Relaxed point defects in AsO2 (Pnma)

Each is one defect in a periodic cell, named by the atoms that it adds and removes. Nearby atoms may have rearranged, and its site needn't be the most stable one. Unless it was free, the lattice is the bulk crystal's, which may come from another functional.

One As vacancy (As31O64, charge +1), loosely relaxed in r2SCAN+rVV10:
95
Lattice="-8.4581 0 7.2503 8.4581 0 7.2503 0 10.483 7.2503" pbc="T T T"
O -2.118 1.32 3.196
O -0.649 0.058 4.833
O -0.727 2.626 4.902
As -1.967 1.309 5.005
O -0.754 5.31 5.009
As 2.154 1.314 5.917
As -0.652 3.922 6.029
O -5.089 0.029 6.118
O 5.634 1.327 6.113
O 3.338 2.653 6.082
O -2.146 3.879 6.904
O 0.74 3.887 6.901
O -7.324 1.288 7.213
O 2.117 6.367 7.607
O 2.054 1.308 7.745
O -0.848 6.539 7.689
O -0.844 1.125 7.783
As 0.609 6.462 8.449
O -6.692 1.42 8.53
O -3.478 7.898 8.513
As 0.577 1.206 8.619
O 4.916 2.679 8.61
O -3.56 5.203 8.575
O 4.85 5.221 8.642
O -3.453 2.617 8.677
As -2.248 3.963 8.737
As 6.175 3.94 8.843
As -2.25 9.188 8.806
O -7.474 2.402 9.242
As -6.363 3.866 9.342
As 1.929 3.829 9.438
As 4.915 6.682 9.518
O 0.857 7.792 9.547
As 2.453 8.59 9.526
O 0.686 5.144 9.554
As -3.68 6.58 9.6
As 4.797 1.318 9.665
O 0.643 2.572 9.674
As -3.518 1.315 9.797
O 3.356 6.981 10.159
O -5.103 6.642 10.42
O 3.394 1.315 10.527
O -2.208 6.594 10.503
O -1.925 1.299 10.56
O 6.179 6.465 10.62
O -4.885 1.283 10.693
O -6.301 3.829 11.182
O 2.207 9.14 11.218
O -3.394 3.76 11.308
O 2.15 4.002 11.253
O 5.021 3.695 11.411
O 5.056 9.24 11.358
O -3.455 9.277 11.404
As -4.832 3.816 12.107
O -0.897 5.255 12.135
O -0.712 7.842 12.14
As 3.587 3.851 12.207
O 7.59 7.893 12.155
As 3.654 9.237 12.217
As -1.625 1.335 12.293
As -2.053 6.635 12.318
As -4.855 9.198 12.271
O -0.445 0.035 12.366
O -0.476 2.653 12.371
As 6.415 6.562 12.457
As 2.117 1.297 12.925
As -6.167 6.516 13.024
O -4.867 5.265 13.056
O 3.592 5.309 13.122
As 2.263 6.551 13.13
O 3.578 7.804 13.171
As -0.555 9.212 13.17
O -4.903 7.798 13.273
O 3.281 2.621 13.379
As -0.547 4.109 13.351
As 7.955 9.069 13.353
O 3.359 10.46 13.355
O 0.935 4.334 14.016
O -2.058 9.297 14.04
O -7.529 8.788 14.088
O 0.83 9.168 14.054
O -1.972 3.919 14.291
O 6.511 9.273 14.258
O -0.773 6.545 14.941
O 2.175 6.597 14.951
O -3.267 7.943 15.689
As 0.649 6.471 15.775
As -2.041 9.328 15.849
O 4.921 10.444 15.867
O -3.428 10.475 15.94
O 0.719 5.051 16.756
As 2.009 9.059 16.812
O 0.731 7.774 16.906
O 0.738 10.36 16.94
O 2.118 9.106 18.629

One As vacancy (As31O64, atomic moments summing to 0.8 μB), relaxed in r2SCAN+rVV10:
95
Lattice="-8.4581 0 7.2503 8.4581 0 7.2503 0 10.483 7.2503" pbc="T T T"
O 0.748 1.501 2.793
O -2.154 1.363 3.226
O -0.656 0.026 4.818
O -0.714 2.613 4.932
As -1.951 1.286 5.035
O -0.744 5.274 4.951
As 2.238 1.269 5.819
O 5.698 1.321 5.981
O -4.844 2.542 6.04
O 3.385 2.638 6.024
As -0.626 3.934 6.03
As -6.032 1.261 6.653
O -2.109 3.944 6.9
O 0.784 3.973 6.873
O -0.796 1.203 7.594
O 2.096 6.492 7.588
O 2.091 1.304 7.656
O -0.838 6.544 7.714
O -5.554 1.281 8.339
As 0.588 1.239 8.484
O 4.965 2.643 8.528
O -3.535 2.712 8.513
As 0.611 6.429 8.473
O -3.489 7.905 8.546
O -3.54 5.234 8.583
O 4.885 5.2 8.566
As -2.272 3.937 8.745
As 6.208 3.916 8.699
As -2.223 9.176 8.687
As -4.005 1.303 9.385
O -7.971 2.622 9.389
As -6.536 3.883 9.389
As 1.969 3.782 9.501
As 4.959 6.614 9.505
As 2.497 8.502 9.524
As 4.802 1.317 9.624
O 0.637 2.574 9.571
O 0.734 5.119 9.569
As -3.647 6.58 9.638
O 0.883 7.75 9.586
O 3.402 6.883 10.175
O -2.143 1.313 10.271
O 3.368 1.343 10.422
O 6.308 6.524 10.527
O -5.073 6.636 10.457
O -2.152 6.578 10.507
O -4.79 1.3 10.835
O -6.342 3.821 11.198
O 2.282 9.093 11.21
O -3.41 3.947 11.262
O 2.052 3.87 11.329
O 4.912 3.966 11.266
O 5.12 9.081 11.348
O -3.471 9.25 11.311
As -1.798 1.318 11.937
O -0.582 2.622 12.105
As -4.833 3.838 12.078
O -0.689 7.83 12.132
As 3.557 3.84 12.195
O -0.717 5.275 12.163
O 7.767 7.82 12.214
As -4.846 9.213 12.217
As 3.724 9.168 12.215
As -1.971 6.567 12.322
As 6.48 6.573 12.383
As -6.189 6.506 12.991
O -4.938 5.235 13.101
As 2.244 6.551 13.14
As -0.567 3.935 13.231
O 3.461 5.229 13.219
O -4.936 7.794 13.197
O 3.594 7.752 13.196
As -0.535 9.19 13.17
As 7.891 9.204 13.242
O 3.429 10.41 13.332
O -4.851 10.456 13.381
O 0.872 9.154 14.021
O -2.022 9.254 14.047
O -2.04 3.952 14.136
O 0.832 3.983 14.095
O -7.658 9.212 14.146
O 6.397 9.184 14.116
O -0.785 6.625 14.938
O 2.13 6.573 14.958
O -3.294 7.896 15.676
As 0.615 6.564 15.799
O -3.509 10.367 15.78
O 4.967 10.454 15.819
As -2.1 9.297 15.868
O 0.666 5.173 16.814
As 2.015 9.16 16.8
O 0.694 10.393 16.815
O 0.75 7.859 16.92
O 2.098 9.239 18.621
O -0.601 10.479 19.321

One As vacancy (As31O64, charge +2, atomic moments summing to 0.9 μB), loosely relaxed in r2SCAN+rVV10:
95
Lattice="-8.4581 0 7.2503 8.4581 0 7.2503 0 10.483 7.2503" pbc="T T T"
O -2.135 1.294 3.251
O -0.636 0.048 4.862
O -0.693 2.63 4.887
O -0.755 5.324 4.996
As -1.92 1.316 5.069
O -4.963 0.009 5.891
As 2.174 1.273 5.942
As -0.631 3.938 6.01
O 5.612 1.331 6.098
O 3.346 2.619 6.135
O -2.127 3.833 6.874
O 0.758 3.934 6.889
O 0.883 8.883 6.919
O -7.215 1.305 7.202
O 2.07 6.402 7.667
O -0.884 6.608 7.694
O -0.85 1.165 7.777
O 2.051 1.277 7.772
O -6.501 1.793 8.193
O -3.489 5.214 8.505
As 0.549 6.503 8.491
As 0.562 1.219 8.627
O 4.852 5.231 8.633
O -3.555 7.9 8.56
O -3.45 0.007 8.686
O -3.491 2.636 8.695
O 4.883 2.684 8.659
As -2.228 3.931 8.705
As 6.168 3.956 8.846
As -2.303 9.171 8.814
O -7.322 2.508 9.082
As 1.886 3.884 9.391
As -6.235 4.083 9.479
O 0.599 5.141 9.544
As 4.916 6.685 9.521
As -3.654 6.531 9.597
O 0.838 7.789 9.623
As 2.446 8.568 9.576
As 4.802 1.329 9.705
O 0.661 2.576 9.691
As -3.527 1.32 9.807
O 3.365 6.959 10.198
O -5.083 6.443 10.421
O -2.171 6.546 10.477
O -1.932 1.308 10.567
O 3.388 1.33 10.597
O 6.221 6.525 10.586
O -4.902 1.283 10.692
O 2.151 4.062 11.208
O -6.307 3.825 11.262
O 5.035 3.831 11.333
O -3.417 9.012 11.335
O 2.216 9.12 11.268
O -3.411 3.782 11.354
O 5.063 9.212 11.379
As 3.602 3.93 12.135
As -4.823 3.808 12.197
O -0.891 5.246 12.155
O -0.72 7.827 12.154
O 7.615 7.903 12.188
As -4.825 9.041 12.187
As -1.625 1.345 12.304
As -2.062 6.616 12.295
As 3.67 9.209 12.255
O -0.441 0.055 12.412
O -0.457 2.643 12.393
As 6.415 6.582 12.431
As 2.34 1.233 12.522
As -6.22 6.457 13.095
As 2.244 6.552 13.145
O 3.346 2.561 13.169
O -4.901 5.234 13.17
O 3.55 5.275 13.19
O 3.578 7.778 13.21
As -0.574 9.189 13.192
O -4.973 7.771 13.318
As -0.554 4.101 13.371
As 7.915 9.088 13.394
O 3.38 10.431 13.397
O 0.924 4.322 14.049
O -2.087 9.299 14.04
O 0.793 9.129 14.102
O -1.988 3.874 14.299
O 6.434 9.267 14.258
O -0.846 6.459 14.971
O 2.121 6.598 14.962
O -3.323 7.956 15.687
As 0.592 6.463 15.773
As -2.089 9.32 15.856
O 4.85 10.442 15.931
As 1.945 9.048 16.736
O 0.739 5.09 16.823
O 0.659 7.788 16.878
O 0.723 10.377 16.963
O 2.14 9.049 18.563
